Relaxed crystal structures

Ni2VO4 (Cmmm), relaxed in r2SCAN+U:
{"group": "Cmmm", "cell": {"a": 5.903, "b": 8.465, "c": 2.906}, "sites": [["V", "2a", 0, 0, 0], ["Ni", "4f", 0.25, 0.25, 0.5], ["O", "4h", 0.2136, 0, 0.5], ["O", "4i", 0, 0.2308, 0]]}

NiV2O5 (C2/c), relaxed in r2SCAN+U:
{"group": "C2/c", "cell": {"a": 7.743, "b": 7.85, "c": 7.486, "beta": 122.88}, "sites": [["Ni", "4a", 0, 0, 0], ["V", "4c", 0.25, 0.25, 0], ["V", "4e", 0, 0.3685, 0.25], ["O", "4e", 0, 0.8542, 0.25], ["O", "8f", 0.2994, -0.0027, 0.0845], ["O", "8f", 0.08, 0.2382, 0.1242]]}

NiO (P63/mmc), relaxed in r2SCAN:
{"group": "P6_3/mmc", "cell": {"a": 2.929, "c": 14.622}, "sites": [["Ni", "2a", 0, 0, 0], ["Ni", "4f", "2/3", "1/3", 0.1648], ["O", "4f", "1/3", "2/3", 0.0825], ["O", "2b", 0, 0, 0.25]]}

NiV2O6 (P21/c), relaxed in r2SCAN+U:
{"group": "P2_1/c", "cell": {"a": 7.419, "b": 4.643, "c": 5.472, "beta": 97.52}, "sites": [["Ni", "2a", 0, 0, 0], ["V", "4e", 0.3132, -0.0107, 0.4001], ["O", "4e", 0.1177, 0.3198, 0.8233], ["O", "4e", 0.4384, 0.316, 0.129], ["O", "4e", 0.2431, 0.704, 0.5639]]}
